Relaxed crystal structures

Sc2O2ICl (Pmm2), relaxed in r2SCAN+D4:
{"group": "Pmm2", "cell": {"a": 3.587, "b": 3.952, "c": 8.845}, "sites": [["Sc", "1b", 0, 0.5, 0.102], ["Sc", "1c", 0.5, 0, 0.896], ["O", "1a", 0, 0, 0.0302], ["O", "1d", 0.5, 0.5, 0.968], ["I", "1d", 0.5, 0.5, 0.3519], ["Cl", "1a", 0, 0, 0.693]]}

ScOI (R-3m), relaxed in r2SCAN+D4:
{"group": "R-3m", "cell": {"a": 3.707, "c": 31.079}, "sites": [["Sc", "6c", 0, 0, 0.1259], ["O", "6c", 0, 0, 0.1923], ["I", "6c", 0, 0, 0.3923]]}

TaO2I (Cmcm), relaxed in r2SCAN+D4:
{"group": "Cmcm", "cell": {"a": 3.842, "b": 21.264, "c": 3.781}, "sites": [["Ta", "4c", 0, 0.0654, 0.25], ["O", "4c", 0, 0.9689, 0.25], ["O", "4c", 0.5, 0.0723, 0.25], ["I", "4c", 0, 0.8277, 0.25]]}

SbOI (P4/nmm), relaxed in r2SCAN+D4:
{"group": "P4/nmm", "origin": 2, "cell": {"a": 3.883, "c": 9.301}, "sites": [["Sb", "2c", 0.25, 0.25, 0.127], ["O", "2a", 0.75, 0.25, 0], ["I", "2c", 0.25, 0.25, 0.6757]]}

AlOI (Pmmn), relaxed in r2SCAN+D4:
{"group": "Pmmn", "origin": 2, "cell": {"a": 3.499, "b": 3.638, "c": 9.08}, "sites": [["Al", "2b", 0.25, 0.75, 0.0872], ["O", "2a", 0.25, 0.25, 0.0331], ["I", "2a", 0.75, 0.75, 0.312]]}

Sc2O2ICl (P4mm), relaxed in r2SCAN+D4:
{"group": "P4mm", "cell": {"a": 3.636, "c": 8.468}, "sites": [["Sc", "1a", 0, 0, 0.1266], ["Sc", "1b", 0.5, 0.5, 0.8879], ["O", "2c", 0.5, 0, 0.0072], ["I", "1b", 0.5, 0.5, 0.3487], ["Cl", "1a", 0, 0, 0.712]]}

Si2OI2 (C2/m), relaxed in r2SCAN+D4:
{"group": "C2/m", "cell": {"a": 8.26, "b": 4.068, "c": 8.969, "beta": 97.3}, "sites": [["Si", "4i", 0.8145, 0, 0.0438], ["O", "2a", 0, 0, 0], ["I", "4i", 0.8172, 0, 0.3179]]}
